Relaxed structures from a DFT study of these cases:
- bis(2,4-dimethylpentadienyl)ruthenium adsorbed on a full inhibitor layer of acetic acid (bound by AcOH + NH2* → C2H3O2* + NH3; 4.3 per nm²) on amorphous Si3N4 with 4.3 NH2 and 4.3 NH per nm²
- the reaction N-H* + Ru(dmpd)2 → N-Ru(dmpd)* + Hdmpd (Ru(dmpd)2 = bis(2,4-dimethylpentadienyl)ruthenium) at a full inhibitor layer of acetic acid (bound by AcOH + NH2* → C2H3O2* + NH3; 4.3 per nm²) on amorphous Si3N4 with 4.3 NH2 and 4.3 NH per nm²
- the reaction [C2H3O2]* + Ru(dmpd)2 → dmpd* + [C2H3O2]Ru(dmpd) (Ru(dmpd)2 = bis(2,4-dimethylpentadienyl)ruthenium) at a full inhibitor layer of acetic acid (bound by AcOH + NH2* → C2H3O2* + NH3; 4.3 per nm²) on amorphous Si3N4 with 4.3 NH2 and 4.3 NH per nm²
- bis(2,4-dimethylpentadienyl)ruthenium adsorbed on a full inhibitor layer of acetic acid (bound by AcOH + NH2* → C2H3O2* + NH3; 4.3 per nm²), less one molecule per cell, on amorphous Si3N4 with 4.3 NH2 and 4.3 NH per nm²
- the reaction N-H* + Ru(dmpd)2 → N-Ru(dmpd)* + Hdmpd (Ru(dmpd)2 = bis(2,4-dimethylpentadienyl)ruthenium) at a full inhibitor layer of acetic acid (bound by AcOH + NH2* → C2H3O2* + NH3; 4.3 per nm²), less one molecule per cell, on amorphous Si3N4 with 4.3 NH2 and 4.3 NH per nm²
- the reaction [C2H3O2]* + Ru(dmpd)2 → dmpd* + [C2H3O2]Ru(dmpd) (Ru(dmpd)2 = bis(2,4-dimethylpentadienyl)ruthenium) at a full inhibitor layer of acetic acid (bound by AcOH + NH2* → C2H3O2* + NH3; 4.3 per nm²), less one molecule per cell, on amorphous Si3N4 with 4.3 NH2 and 4.3 NH per nm²

They can include metastable forms and reference structures, such as a clean host or a free molecule. Learned potentials proposed many of the starting structures, and made any amorphous part.

A slab (C24H55N41O10RuSi31), relaxed in r2SCAN+rVV10 with the first 39 atoms held:
162
Lattice="10.7284 0 0 0.5929 10.8538 0 0 0 30" pbc="T T F"
H 2.188 4.547 6
H 5.754 2.33 6.18
H 10.494 4.261 6.169
H 3.997 7.335 6.398
H 6.981 8.052 6.418
H 3.483 2.948 6.589
H 6.258 10.457 6.727
H 5.228 4.859 6.786
Si 1.007 4.577 6.898
H 1.956 8.568 7.009
H 10.335 1.802 7.178
N 3.734 6.919 7.282
Si 5.192 1.868 7.478
N 3.711 2.662 7.536
N 8.811 6.255 7.483
H 2.967 10.382 7.474
N 5.474 0.144 7.553
H 8.732 0.884 7.606
H 11.187 8.916 7.608
N 0.959 6.191 7.706
Si 7.428 7.49 7.714
N 8.138 0.096 7.828
Si 4.791 5.75 7.882
Si 2.231 7.385 7.867
N 10.335 8.554 8.019
N 1.193 3.546 8.275
Si 10.277 6.88 8.401
N 3.258 10.443 8.433
Si 10.619 2.415 8.501
N 6.178 6.616 8.522
Si 6.697 0.455 8.707
N 6.376 2.136 8.839
Si 2.889 3.427 8.774
Si 9.291 9.658 8.783
Si 8.696 4.95 8.914
N 7.897 8.588 8.904
N 9.094 3.269 8.985
N 3.942 4.813 9.137
N 2.371 7.853 9.543
Si 2.258 0.792 9.618
N 0.535 1.147 9.581
Si 3.483 9.259 9.634
Si 7.493 3.037 9.839
N 9.795 5.963 9.79
N 7.27 4.744 9.881
N 3.079 2.262 9.987
N 4.976 8.625 10.008
Si 6.629 8.921 10.026
Si 6.419 6.201 10.213
N 7.103 10.529 10.339
N 9.643 10.513 10.314
Si 3.936 5.087 10.83
N 3.414 10.556 10.808
Si 10.514 0.264 10.91
Si 1.972 7.065 11.103
N 7.035 7.595 11.086
N 5.013 6.287 11.242
N 2.305 5.334 11.277
N 7.773 2.5 11.479
Si 10.033 5.748 11.452
Si 8.421 10.293 11.508
Si 3.663 2.454 11.6
N 4.661 3.793 11.637
Si 4.715 7.942 11.638
N 0.96 9.688 11.628
N 0.389 7.047 11.747
N 10.513 4.105 11.814
N 3.04 7.994 12.14
N 4.743 1.26 12.152
N 10.459 1.359 12.302
Si 9.419 2.769 12.278
Si 1.441 4.229 12.326
Si 4.373 10.711 12.259
Si 10.652 8.558 12.435
N 8.978 8.831 12.355
Si 6.436 1.708 12.493
N 2.212 2.691 12.545
N 8.713 6 12.513
Si 7.944 7.491 12.501
H 4.884 4.098 12.583
N 5.233 9.283 12.615
Si 2.145 9.358 12.848
N 7.28 0.286 12.856
Si 1.279 1.389 13.206
N 2.93 10.841 13.305
H 8.665 5.433 13.354
H 5.892 9.29 13.378
H 7.733 0.195 13.759
O 6.281 2.7 13.843
O 9.087 3.219 13.848
O 1.328 4.95 13.855
O 6.976 7.615 13.856
N 0.876 8.78 13.883
O 3.54 4.976 14.237
C 2.41 5.242 14.589
H 0.979 8.062 14.585
O 0.865 1.791 14.755
C 6.754 6.781 14.892
O 5.302 1.054 15.028
C 5.71 2.191 14.966
C 8.966 2.579 15.03
O 8.59 1.436 15.129
H 4.844 7.741 15.068
O 7.519 5.887 15.175
C 5.511 7.103 15.646
H 2.536 6.951 15.84
C 1.672 1.879 15.854
H 6.147 4.099 15.863
C 2.084 5.956 15.866
H 5.01 6.173 15.907
H 7.392 9.467 15.892
H 3.24 0.487 16.023
H 10.302 3.899 16.012
H 1.011 6.034 16.021
H 2.229 10.587 16.046
C 5.646 3.164 16.097
H 8.95 8.555 16.089
C 9.319 3.458 16.181
H 8.596 4.271 16.242
H 4.593 3.347 16.328
C 2.212 0.591 16.385
O 1.885 2.954 16.356
C 8.237 9.249 16.532
H 10.025 0.231 16.59
H 5.805 7.614 16.57
H 2.531 5.411 16.696
H 5.78 9.794 16.721
H 6.102 2.69 16.969
H 9.461 6.494 16.987
H 9.317 2.878 17.101
H 10.797 9.495 17.32
C 8.802 10.279 17.33
C 10.291 10.456 17.421
H 2.246 0.647 17.472
H 7.257 6.291 17.683
C 5.824 9.875 17.797
C 9.841 6.614 18.002
H 10.721 7.26 17.983
C 7.371 0.283 18.107
H 10.16 5.624 18.345
H 4.868 9.685 18.28
C 5.998 0.074 18.396
H 10.006 0.065 18.361
C 7.395 6.83 18.616
Ru 7.623 9 18.628
H 7.878 1.028 18.717
C 8.762 7.139 18.909
H 4.831 1.748 19.005
H 6.712 6.519 19.392
C 5.374 0.92 19.474
C 9.148 8.041 19.934
H 4.644 0.344 20.043
H 10.206 8.287 19.98
H 6.106 1.344 20.162
C 6.86 8.683 20.659
C 8.27 8.87 20.698
H 6.425 7.699 20.757
H 9.812 10.352 21.047
H 6.274 9.464 21.135
C 8.877 10.001 21.485
H 8.182 10.839 21.545
H 9.082 9.676 22.51

A slab (C24H55N41O10RuSi31), relaxed in r2SCAN+rVV10 with the first 39 atoms held:
162
Lattice="10.7284 0 0 0.5929 10.8538 0 0 0 30" pbc="T T F"
H 2.188 4.547 6
H 5.754 2.33 6.18
H 10.494 4.261 6.169
H 3.997 7.335 6.398
H 6.981 8.052 6.417
H 3.483 2.948 6.589
H 6.258 10.457 6.727
H 5.228 4.859 6.786
Si 1.007 4.577 6.898
H 1.956 8.568 7.009
H 10.335 1.802 7.178
N 3.734 6.919 7.282
Si 5.192 1.868 7.478
N 3.711 2.662 7.536
N 8.811 6.255 7.483
H 2.967 10.382 7.474
N 5.474 0.144 7.553
H 8.732 0.884 7.606
H 11.187 8.916 7.608
N 0.959 6.191 7.706
Si 7.428 7.49 7.714
N 8.138 0.096 7.828
Si 4.791 5.75 7.882
Si 2.231 7.385 7.867
N 10.335 8.554 8.019
N 1.193 3.546 8.275
Si 10.277 6.88 8.401
N 3.258 10.443 8.433
Si 10.619 2.415 8.501
N 6.178 6.616 8.522
Si 6.697 0.455 8.707
N 6.376 2.136 8.839
Si 2.889 3.427 8.774
Si 9.291 9.658 8.783
Si 8.696 4.95 8.914
N 7.897 8.588 8.904
N 9.094 3.269 8.985
N 3.942 4.813 9.137
N 2.371 7.853 9.543
Si 2.263 0.795 9.618
N 0.54 1.149 9.579
Si 3.481 9.259 9.632
Si 7.491 3.037 9.841
N 9.796 5.963 9.789
N 7.271 4.745 9.886
N 3.083 2.266 9.993
N 4.976 8.627 10
Si 6.629 8.923 10.025
Si 6.417 6.2 10.212
N 7.107 10.53 10.342
N 9.648 10.519 10.309
Si 3.933 5.085 10.833
N 3.418 10.557 10.806
Si 10.52 0.264 10.904
Si 1.974 7.063 11.101
N 7.025 7.597 11.087
N 5.01 6.287 11.239
N 2.302 5.33 11.279
N 7.764 2.497 11.481
Si 10.035 5.743 11.452
Si 8.431 10.294 11.502
Si 3.666 2.455 11.611
N 4.659 3.797 11.65
Si 4.718 7.945 11.628
N 0.967 9.682 11.61
N 0.391 7.044 11.741
N 10.507 4.093 11.798
N 3.044 7.997 12.132
N 4.747 1.259 12.162
N 10.46 1.354 12.3
Si 9.416 2.76 12.276
Si 1.431 4.225 12.325
N 8.984 8.826 12.335
Si 4.375 10.711 12.257
Si 10.659 8.557 12.422
Si 6.442 1.704 12.51
N 8.728 6.013 12.522
Si 7.944 7.492 12.495
N 2.214 2.695 12.557
H 4.901 4.106 12.59
N 5.233 9.282 12.613
Si 2.149 9.363 12.836
N 7.316 0.295 12.858
Si 1.276 1.388 13.211
H 8.535 5.354 13.269
N 2.931 10.844 13.299
H 5.91 9.297 13.359
H 7.692 0.127 13.782
O 9.051 3.231 13.825
O 6.252 2.658 13.879
O 1.263 4.936 13.851
O 7.018 7.661 13.873
N 0.881 8.796 13.866
O 3.457 5.16 14.25
C 2.304 5.325 14.596
H 0.958 8.144 14.632
C 6.511 6.75 14.735
O 0.841 1.789 14.751
O 6.924 5.621 14.811
H 4.541 7.472 14.884
O 5.4 0.929 15.046
C 5.685 2.106 14.985
H 9.232 8.675 14.999
C 8.916 2.726 15.07
O 8.574 1.59 15.289
C 5.398 7.33 15.548
H 4.743 3.853 15.706
H 3.136 0.404 15.843
C 1.589 1.839 15.893
H 8.748 4.691 15.88
C 1.899 5.973 15.884
H 0.836 6.207 15.91
H 5.679 8.309 15.941
C 9.044 9.205 15.934
H 9.616 10.131 15.893
H 2.493 6.872 16.049
H 7.981 9.457 15.966
C 5.444 3.097 16.069
C 9.241 3.746 16.11
H 10.321 3.911 16.088
H 2.129 10.557 16.084
C 2.177 0.543 16.35
H 6.367 3.627 16.303
H 5.12 6.645 16.344
O 1.712 2.883 16.479
H 2.116 5.272 16.692
H 5.043 2.593 16.945
H 8.954 3.387 17.096
H 7.579 7.337 17.092
C 9.464 8.366 17.108
H 2.351 0.592 17.422
H 0.577 9.403 17.402
H 9.753 1.007 17.532
H 6.183 10.302 17.464
C 8.524 7.416 17.621
C 10.719 8.56 17.754
H 7.504 0.673 17.976
H 0.582 7.719 18.087
H 5.622 8.978 18.516
C 6.005 10.001 18.499
C 10.021 0.954 18.59
H 0.28 0.505 18.691
C 7.679 0.151 18.915
H 6.407 6.498 18.877
C 8.559 6.802 18.902
H 5.216 10.644 18.904
H 10.098 1.978 18.973
H 7.378 5.04 19.117
Ru 9.047 8.938 19.134
C 9.013 0.192 19.408
C 7.305 6.106 19.358
C 7.24 10.116 19.353
H 10.667 6.772 19.525
C 9.646 6.96 19.819
H 7.187 6.184 20.439
C 7.401 9.32 20.524
C 10.048 10.275 20.527
H 11.126 10.217 20.642
H 6.64 8.558 20.676
H 9.428 6.651 20.837
H 7.762 9.754 21.445
H 9.518 10.284 21.466

A slab (C24H55N41O10RuSi31), relaxed in r2SCAN+rVV10 with the first 39 atoms held:
162
Lattice="10.7284 0 0 0.5929 10.8538 0 0 0 30" pbc="T T F"
H 2.188 4.547 6
H 5.754 2.33 6.18
H 10.494 4.261 6.169
H 3.997 7.335 6.398
H 6.981 8.052 6.417
H 3.483 2.948 6.589
H 6.258 10.457 6.727
H 5.228 4.859 6.786
Si 1.007 4.577 6.898
H 1.956 8.568 7.009
H 10.335 1.802 7.178
N 3.734 6.919 7.282
Si 5.192 1.868 7.478
N 3.711 2.662 7.536
N 8.811 6.255 7.483
H 2.967 10.382 7.474
N 5.474 0.144 7.553
H 8.732 0.884 7.606
H 11.187 8.916 7.608
N 0.959 6.191 7.706
Si 7.428 7.49 7.714
N 8.138 0.096 7.828
Si 4.791 5.75 7.882
Si 2.231 7.385 7.867
N 10.335 8.554 8.019
N 1.193 3.546 8.275
Si 10.277 6.88 8.401
N 3.258 10.443 8.433
Si 10.619 2.415 8.501
N 6.178 6.616 8.522
Si 6.697 0.455 8.707
N 6.376 2.136 8.839
Si 2.889 3.427 8.774
Si 9.291 9.658 8.783
Si 8.696 4.95 8.914
N 7.897 8.588 8.904
N 9.094 3.269 8.985
N 3.942 4.813 9.137
N 2.371 7.853 9.543
Si 2.263 0.794 9.617
N 0.541 1.147 9.574
Si 3.483 9.259 9.633
Si 7.49 3.037 9.84
N 9.795 5.963 9.79
N 7.271 4.745 9.885
N 3.082 2.265 9.991
N 4.979 8.628 10.002
Si 6.631 8.924 10.028
Si 6.42 6.202 10.214
N 7.107 10.531 10.343
N 9.645 10.519 10.309
Si 3.933 5.086 10.831
N 3.42 10.557 10.807
Si 10.518 0.264 10.898
Si 1.973 7.062 11.1
N 7.028 7.599 11.093
N 5.012 6.286 11.239
N 2.299 5.33 11.275
N 7.765 2.499 11.479
Si 10.028 5.746 11.455
Si 8.428 10.299 11.507
Si 3.666 2.455 11.606
N 4.66 3.796 11.642
Si 4.72 7.943 11.629
N 0.968 9.685 11.608
N 0.39 7.044 11.742
N 10.501 4.097 11.809
N 3.046 7.994 12.129
N 4.749 1.261 12.157
N 10.462 1.355 12.288
Si 9.413 2.755 12.274
Si 1.43 4.225 12.321
N 8.986 8.834 12.345
Si 4.38 10.712 12.259
Si 10.661 8.559 12.422
Si 6.44 1.711 12.511
N 8.722 6.017 12.525
Si 7.943 7.502 12.508
N 2.213 2.696 12.55
H 4.908 4.103 12.58
N 5.239 9.282 12.612
Si 2.156 9.363 12.826
N 7.305 0.298 12.862
Si 1.277 1.387 13.2
H 8.558 5.381 13.298
N 2.935 10.845 13.301
H 5.876 9.276 13.393
H 7.717 0.163 13.778
O 9.05 3.181 13.835
O 6.254 2.685 13.865
O 1.275 4.93 13.856
O 7.028 7.671 13.895
N 0.896 8.785 13.86
O 3.475 5.182 14.196
C 2.331 5.312 14.581
H 1 8.081 14.576
O 0.827 1.772 14.738
C 6.59 6.755 14.798
O 7.094 5.666 14.909
H 4.604 7.455 14.901
C 5.625 2.184 14.968
O 5.292 1.024 15.051
C 8.949 2.635 15.067
H 9.278 8.174 15.171
O 8.595 1.498 15.265
H 4.855 4.055 15.583
C 5.436 7.275 15.588
C 1.544 1.732 15.899
C 1.957 5.908 15.905
H 9.747 9.715 15.892
C 5.406 3.219 16.016
H 10.365 3.897 15.984
H 8.719 4.531 15.991
H 0.892 6.13 15.961
H 3.306 10.844 15.977
C 9.315 3.627 16.121
H 2.553 6.802 16.091
H 5.706 8.224 16.054
C 9.511 8.674 16.116
H 1.58 10.53 16.163
H 6.367 3.62 16.343
H 5.14 6.546 16.336
C 1.791 0.359 16.438
O 1.896 2.752 16.429
H 10.402 8.192 16.525
H 2.198 5.174 16.677
H 7.726 10.542 16.665
H 4.857 2.788 16.848
H 9.169 3.203 17.111
C 8.364 8.53 17.074
C 7.505 9.658 17.259
H 1.929 0.412 17.516
H 9.007 6.611 17.738
H 9.722 0.806 17.833
C 8.202 7.336 17.835
H 4.527 0.471 17.947
H 7.232 6.876 17.966
H 6.137 1.136 18.192
C 6.591 9.832 18.333
H 0.878 7.437 18.415
C 5.445 0.364 18.532
H 8.421 1.624 18.703
C 9.356 1.075 18.825
H 0.633 9.704 18.751
H 6.029 7.81 18.991
Ru 8.465 9.044 19.17
H 10.078 1.756 19.289
H 10.653 6.25 19.326
C 6.309 8.807 19.294
C 0.483 7.183 19.4
C 10.587 9.597 19.509
H 5.196 0.538 19.578
C 9.73 10.724 19.7
C 10.356 8.278 19.982
H 1.333 6.999 20.064
H 5.786 9.149 20.182
H 7.363 0.65 20.586
C 8.653 10.672 20.629
H 9.069 6.875 20.929
C 9.269 7.939 20.85
H 8.795 10.278 21.624
H 9.098 8.472 21.773

A slab (C10H33N41O10Si31), relaxed in r2SCAN+rVV10 with the first 39 atoms held:
125
Lattice="10.7284 0 0 0.5929 10.8538 0 0 0 25" pbc="T T F"
H 2.188 4.547 6
H 5.754 2.33 6.18
H 10.494 4.261 6.169
H 3.997 7.335 6.398
H 6.981 8.052 6.418
H 3.483 2.948 6.589
H 6.258 10.457 6.727
H 5.228 4.859 6.786
Si 1.007 4.577 6.898
H 1.956 8.568 7.009
H 10.335 1.802 7.179
N 3.734 6.919 7.282
Si 5.192 1.868 7.478
N 3.711 2.662 7.536
N 8.811 6.255 7.483
H 2.967 10.382 7.474
N 5.474 0.144 7.553
H 8.732 0.884 7.606
H 11.187 8.916 7.608
N 0.959 6.191 7.706
Si 7.428 7.49 7.714
N 8.138 0.096 7.828
Si 4.791 5.75 7.882
Si 2.231 7.385 7.867
N 10.335 8.554 8.019
N 1.193 3.546 8.275
Si 10.277 6.88 8.401
N 3.258 10.443 8.433
Si 10.619 2.415 8.501
N 6.178 6.616 8.522
Si 6.697 0.455 8.707
N 6.376 2.136 8.839
Si 2.889 3.427 8.774
Si 9.291 9.658 8.783
Si 8.696 4.95 8.914
N 7.897 8.588 8.904
N 9.094 3.269 8.985
N 3.942 4.813 9.137
N 2.371 7.853 9.543
Si 2.261 0.793 9.616
N 0.54 1.148 9.575
Si 3.48 9.26 9.636
Si 7.49 3.038 9.842
N 9.795 5.962 9.792
N 7.271 4.747 9.885
N 3.081 2.263 9.987
N 4.975 8.628 10
Si 6.626 8.925 10.021
Si 6.414 6.202 10.216
N 7.103 10.53 10.338
N 9.646 10.526 10.305
Si 3.935 5.083 10.832
N 3.41 10.557 10.809
Si 10.519 0.266 10.9
Si 1.979 7.064 11.102
N 7.008 7.609 11.103
N 5.008 6.285 11.24
N 2.304 5.331 11.274
N 7.766 2.501 11.484
Si 10.035 5.746 11.457
Si 8.427 10.299 11.497
Si 3.667 2.452 11.598
N 4.664 3.791 11.638
Si 4.729 7.947 11.636
N 0.965 9.687 11.613
N 0.395 7.043 11.744
N 10.509 4.106 11.835
N 4.744 1.253 12.144
N 3.047 8.002 12.131
N 10.461 1.359 12.289
Si 9.415 2.761 12.282
Si 1.445 4.233 12.335
N 8.992 8.832 12.318
Si 4.365 10.71 12.265
Si 10.661 8.558 12.418
Si 6.432 1.701 12.5
N 2.218 2.696 12.545
N 8.716 6.013 12.516
Si 7.953 7.504 12.499
H 4.889 4.1 12.582
N 5.211 9.278 12.645
Si 2.146 9.362 12.84
N 7.279 0.276 12.856
Si 1.276 1.396 13.2
H 8.585 5.4 13.314
H 5.997 9.359 13.271
N 2.92 10.848 13.305
H 7.771 0.221 13.744
O 6.253 2.663 13.867
O 9.05 3.17 13.851
O 1.345 4.949 13.866
O 7.065 7.707 13.895
N 0.876 8.781 13.87
O 3.562 5.116 14.195
C 2.425 5.296 14.579
H 0.979 8.064 14.573
O 0.838 1.818 14.732
C 6.691 6.86 14.876
O 5.216 1.016 15.01
C 5.608 2.159 14.957
C 8.936 2.54 15.042
O 7.186 5.769 15.021
H 4.732 7.595 15.1
O 8.629 1.379 15.158
H 5.653 4.162 15.736
C 5.617 7.454 15.726
H 2.876 0.201 15.927
C 1.576 1.846 15.878
C 2.092 5.948 15.888
H 2.562 6.933 15.925
H 10.21 3.896 16.048
H 1.019 6.033 16.041
C 5.465 3.147 16.068
H 8.494 4.287 16.147
H 5.923 8.44 16.078
C 9.214 3.468 16.176
H 1.779 10.62 16.196
C 1.951 0.508 16.423
O 1.847 2.9 16.394
H 4.468 3.046 16.498
H 5.381 6.794 16.556
H 2.521 5.344 16.686
H 6.191 2.879 16.839
H 9.151 2.932 17.119
H 2.133 0.589 17.492

A slab (C10H33N41O10Si31), relaxed in r2SCAN+rVV10 with the first 39 atoms held:
125
Lattice="10.7284 0 0 0.5929 10.8538 0 0 0 25" pbc="T T F"
H 2.188 4.547 6
H 5.754 2.33 6.18
H 10.494 4.261 6.169
H 3.997 7.335 6.398
H 6.981 8.052 6.418
H 3.483 2.948 6.589
H 6.258 10.457 6.727
H 5.228 4.859 6.786
Si 1.007 4.577 6.898
H 1.956 8.568 7.009
H 10.335 1.802 7.179
N 3.734 6.919 7.282
Si 5.192 1.868 7.478
N 3.711 2.662 7.536
N 8.811 6.255 7.483
H 2.967 10.382 7.474
N 5.474 0.144 7.553
H 8.732 0.884 7.606
H 11.187 8.916 7.608
N 0.959 6.191 7.706
Si 7.428 7.49 7.714
N 8.138 0.096 7.828
Si 4.791 5.75 7.882
Si 2.231 7.385 7.867
N 10.335 8.554 8.019
N 1.193 3.546 8.275
Si 10.277 6.88 8.401
N 3.258 10.443 8.433
Si 10.619 2.415 8.501
N 6.178 6.616 8.522
Si 6.697 0.455 8.707
N 6.376 2.136 8.839
Si 2.889 3.427 8.774
Si 9.291 9.658 8.783
Si 8.696 4.95 8.914
N 7.897 8.588 8.904
N 9.094 3.269 8.985
N 3.942 4.813 9.137
N 2.371 7.853 9.543
Si 2.261 0.793 9.617
N 0.538 1.143 9.572
Si 3.484 9.26 9.635
Si 7.493 3.037 9.838
N 9.795 5.962 9.791
N 7.269 4.744 9.88
N 3.082 2.263 9.989
N 4.978 8.629 10.012
Si 6.633 8.92 10.032
Si 6.419 6.2 10.213
N 7.106 10.53 10.344
N 9.644 10.51 10.313
Si 3.932 5.091 10.83
N 3.417 10.559 10.81
Si 10.516 0.261 10.899
Si 1.968 7.066 11.102
N 7.043 7.59 11.085
N 5.011 6.289 11.239
N 2.299 5.334 11.272
N 7.774 2.501 11.475
Si 10.028 5.746 11.453
Si 8.423 10.298 11.513
Si 3.669 2.455 11.603
N 4.661 3.797 11.633
Si 4.707 7.942 11.638
N 0.962 9.686 11.625
N 0.386 7.045 11.749
N 10.507 4.103 11.818
N 3.036 7.996 12.137
N 4.748 1.263 12.162
N 10.465 1.36 12.28
Si 9.417 2.76 12.275
Si 1.437 4.229 12.322
Si 4.38 10.712 12.261
Si 10.653 8.559 12.435
N 8.979 8.834 12.359
Si 6.443 1.717 12.503
N 2.217 2.698 12.545
N 8.708 5.997 12.515
Si 7.944 7.491 12.502
H 4.918 4.101 12.569
N 5.246 9.281 12.607
Si 2.147 9.362 12.845
N 7.299 0.302 12.863
Si 1.28 1.391 13.19
N 2.936 10.843 13.31
H 8.694 5.453 13.373
H 5.82 9.249 13.435
H 7.738 0.203 13.772
O 6.28 2.729 13.829
O 9.081 3.166 13.854
O 1.306 4.927 13.863
O 6.986 7.61 13.871
N 0.881 8.781 13.879
O 3.505 5.25 14.172
C 2.363 5.328 14.575
H 0.988 8.075 14.593
O 0.811 1.731 14.73
C 5.7 2.254 14.972
C 6.938 6.892 15.011
O 5.356 1.104 15.092
C 9.012 2.556 15.059
O 8.604 1.433 15.218
O 7.756 6.051 15.295
H 4.852 7.028 15.268
H 4.83 4.055 15.629
C 1.595 1.754 15.846
C 5.753 7.269 15.84
H 10.457 3.847 15.914
C 1.991 5.871 15.922
C 5.552 3.323 16
H 0.943 6.162 15.969
H 5.756 8.345 16.027
O 2.299 2.694 16.102
H 6.499 3.847 16.136
H 2.377 10.534 16.112
C 9.466 3.462 16.157
H 8.801 4.324 16.215
H 2.642 6.705 16.181
H 2.159 5.071 16.647
C 1.412 0.534 16.684
H 0.346 0.362 16.844
H 5.757 6.716 16.775
H 5.195 2.892 16.931
H 9.478 2.924 17.101
H 1.949 0.626 17.623

A slab (C24H55N41O10RuSi31), relaxed in r2SCAN+rVV10 with the first 39 atoms held:
162
Lattice="10.7284 0 0 0.5929 10.8538 0 0 0 30" pbc="T T F"
H 2.188 4.547 6
H 5.754 2.33 6.18
H 10.494 4.261 6.169
H 3.997 7.335 6.398
H 6.981 8.052 6.417
H 3.483 2.948 6.589
H 6.258 10.457 6.727
H 5.228 4.859 6.786
Si 1.007 4.577 6.898
H 1.956 8.568 7.009
H 10.335 1.802 7.178
N 3.734 6.919 7.282
Si 5.192 1.868 7.478
N 3.711 2.662 7.536
N 8.811 6.255 7.483
H 2.967 10.382 7.474
N 5.474 0.144 7.553
H 8.732 0.884 7.606
H 11.187 8.916 7.608
N 0.959 6.191 7.706
Si 7.428 7.49 7.714
N 8.138 0.096 7.828
Si 4.791 5.75 7.882
Si 2.231 7.385 7.867
N 10.335 8.554 8.019
N 1.193 3.546 8.275
Si 10.277 6.88 8.401
N 3.258 10.443 8.433
Si 10.619 2.415 8.501
N 6.178 6.616 8.522
Si 6.697 0.455 8.707
N 6.376 2.136 8.839
Si 2.889 3.427 8.774
Si 9.291 9.658 8.783
Si 8.696 4.95 8.914
N 7.897 8.588 8.904
N 9.094 3.269 8.985
N 3.942 4.813 9.137
N 2.371 7.853 9.543
Si 2.254 0.791 9.614
N 0.535 1.15 9.58
Si 3.464 9.266 9.648
Si 7.49 3.041 9.844
N 9.824 5.947 9.798
N 7.268 4.749 9.88
N 3.091 2.25 9.963
N 4.955 8.631 10.022
Si 6.606 8.919 10.005
Si 6.401 6.201 10.21
N 7.095 10.522 10.326
N 9.644 10.525 10.298
Si 3.938 5.086 10.83
N 3.395 10.568 10.819
Si 10.525 0.244 10.903
Si 1.967 7.095 11.129
N 7.006 7.601 11.069
N 5.001 6.292 11.246
N 2.307 5.347 11.281
N 7.776 2.514 11.495
Si 10.068 5.748 11.471
Si 8.421 10.271 11.469
Si 3.697 2.428 11.558
N 4.701 3.765 11.572
N 0.958 9.65 11.59
Si 4.695 7.95 11.665
N 0.398 7.048 11.824
N 10.553 4.125 11.935
N 4.745 1.228 12.136
N 3.018 8.023 12.175
N 10.472 1.354 12.295
Si 9.432 2.755 12.298
N 8.955 8.808 12.303
Si 4.334 10.698 12.29
Si 1.512 4.23 12.35
Si 7.941 7.465 12.446
Si 6.432 1.672 12.478
N 2.247 2.673 12.495
H 4.962 4.063 12.51
N 8.712 5.984 12.474
Si 10.628 8.589 12.487
N 5.188 9.268 12.689
N 7.289 0.255 12.818
Si 2.064 9.378 12.919
Si 1.295 1.412 13.184
H 8.51 5.354 13.243
H 6.043 9.41 13.206
N 2.889 10.849 13.33
H 7.782 0.193 13.702
O 7.005 7.55 13.831
O 6.259 2.566 13.903
O 9.046 3.152 13.885
O 3.946 5.119 13.884
N 0.744 8.929 13.949
O 1.721 4.767 13.974
C 2.943 4.902 14.528
O 0.806 1.947 14.717
O 7.308 5.561 14.843
C 6.786 6.654 14.794
O 5.407 0.727 14.89
H 10.823 6.857 14.949
H 2.206 6.986 14.886
C 5.748 1.883 14.962
C 8.834 2.457 15.011
H 8.982 9.508 14.959
O 8.642 1.265 15.055
H 3.364 8.337 15.236
H 4.829 6.791 15.427
O 2.853 1.78 15.598
H 0.372 5.291 15.582
H 9.456 5.976 15.593
C 2.562 7.703 15.605
H 10.471 0.122 15.69
C 1.672 1.986 15.74
C 10.506 6.177 15.792
C 5.8 7.13 15.79
H 8.638 8.015 15.793
H 5.782 8.213 15.855
C 9.206 8.951 15.876
C 3.003 4.751 16.015
Ru 0.539 8.457 16.034
H 5.804 3.74 16.052
H 8.075 4.082 16.139
C 5.71 2.671 16.23
C 8.85 3.324 16.226
H 3.256 3.716 16.222
H 9.799 3.845 16.273
H 3.804 5.37 16.404
H 6.757 10.273 16.411
C 0.938 10.427 16.399
H 2.01 10.605 16.362
H 2.077 5.005 16.514
H 6.544 2.327 16.844
H 4.792 2.417 16.753
H 6.001 6.667 16.754
C 2.423 7.612 16.991
C 1.066 2.332 17.072
H 8.712 2.713 17.114
H 0.94 3.412 17.149
C 8.732 9.726 17.067
H 10.825 1.864 17.206
C 10.692 6.766 17.156
C 7.274 9.934 17.311
H 3.935 9.096 17.44
H 6.806 8.992 17.621
C 11.09 10.023 17.633
H 8.615 6.848 17.679
C 1.231 7.174 17.663
H 1.755 2.013 17.851
H 4.333 7.449 17.896
C 3.519 8.176 17.857
C 9.657 10.198 17.902
C 9.569 6.574 18.134
H 7.099 10.665 18.104
H 9.497 5.523 18.435
H 1.228 7.4 18.727
H 2.263 10.156 18.679
H 9.38 10.736 18.809
H 3.199 8.354 18.88
C 1.199 10.107 18.885
H 9.71 7.183 19.026
H 0.331 0.191 19.384
H 0.999 9.311 19.607
